Relaxed surfaces of Tl2O (R-3m)

Miller indices refer to the conventional cell with roughly a = 3.5 Å, c = 37.8 Å. A slab's termination, or an adsorbate's site, needn't be the most stable one. Unless it was free, the lattice is the bulk crystal's, which may come from another functional.

A (0001) slab (2 O and 4 Tl atoms), relaxed in r2SCAN+rVV10:
6
Lattice="3.4683 0 0 -1.7342 3.0036 0 0 0 23.6715" pbc="T T F"
Tl 0 0 7.065
O 0 2.002 8.595
Tl 1.734 1.001 10.118
Tl 0 0 13.553
O 0 2.002 15.077
Tl 1.734 1.001 16.606

A (1 0 -1 10) slab (10 O and 20 Tl atoms), relaxed in r2SCAN+rVV10:
30
Lattice="3.4683 0 0 0 15.9878 0 0 0 24.8687" pbc="T T F"
Tl 0 3.442 7.131
Tl 0 15.978 7.234
O 1.734 1.678 7.553
Tl 0 8.536 7.878
Tl 0 11.969 7.888
O 1.734 10.187 8.309
Tl 1.734 5.476 9.533
O 0 3.74 9.678
Tl 1.734 1.885 9.947
Tl 1.734 14.062 10.209
O 0 12.339 10.461
Tl 1.734 10.461 10.695
Tl 0 7.342 11.907
Tl 0 3.768 12.241
O 1.734 5.586 12.158
Tl 0 15.982 12.627
O 1.734 14.164 12.711
Tl 0 12.408 12.962
Tl 1.734 9.289 14.173
O 0 7.411 14.408
Tl 1.734 5.688 14.66
Tl 1.734 1.877 14.922
O 0 0.022 15.19
Tl 1.734 14.274 15.335
O 1.734 9.562 16.559
Tl 0 7.781 16.981
Tl 0 11.214 16.991
O 1.734 2.084 17.316
Tl 0 3.772 17.634
Tl 0 0.32 17.738

A (10-17) slab (10 O and 20 Tl atoms), relaxed in r2SCAN+rVV10:
30
Lattice="3.4683 0 0 -1.7342 14.2999 0 0 0 25.5813" pbc="T T F"
Tl 1.734 14.063 7.037
Tl -0.001 3.191 7.332
Tl 0.001 7.159 7.426
O 1.734 1.374 7.583
Tl 0 10.586 7.715
O 1.735 8.781 7.944
O 0 3.301 9.879
Tl 1.734 1.384 9.962
Tl 1.734 4.994 10.035
Tl 1.735 8.762 10.35
O 0 10.635 10.264
Tl 1.735 12.363 10.36
Tl -0.001 2.923 12.476
O 1.734 4.693 12.704
Tl 0 6.493 12.746
Tl 0 10.33 12.835
O 1.734 12.13 12.877
Tl 0.001 13.9 13.105
Tl 1.734 4.46 15.221
Tl 1.734 8.061 15.232
O 0 6.188 15.318
Tl 1.735 11.829 15.547
Tl 0.001 1.139 15.619
O 0 13.522 15.702
O 1.734 8.042 17.637
Tl 0 6.237 17.866
O 0 1.149 17.998
Tl -0.001 9.664 18.156
Tl 0.001 13.632 18.249
Tl 1.735 2.76 18.545

A (0001) slab (4 O and 8 Tl atoms), relaxed in r2SCAN+rVV10 with the first 6 atoms held:
12
Lattice="3.4683 0 0 -1.7342 3.0036 0 0 0 36.1362" pbc="T T F"
Tl 0 0 13.449
O 0 2.002 14.96
Tl 1.734 1.001 16.471
Tl 0 2.002 19.665
O 1.734 1.001 21.176
Tl 0 0 22.687
Tl 0 0 6.968
O 0 2.002 8.499
Tl 1.734 1.001 10.02
Tl 0 2.002 26.116
O 1.734 1.001 27.638
Tl 0 0 29.168
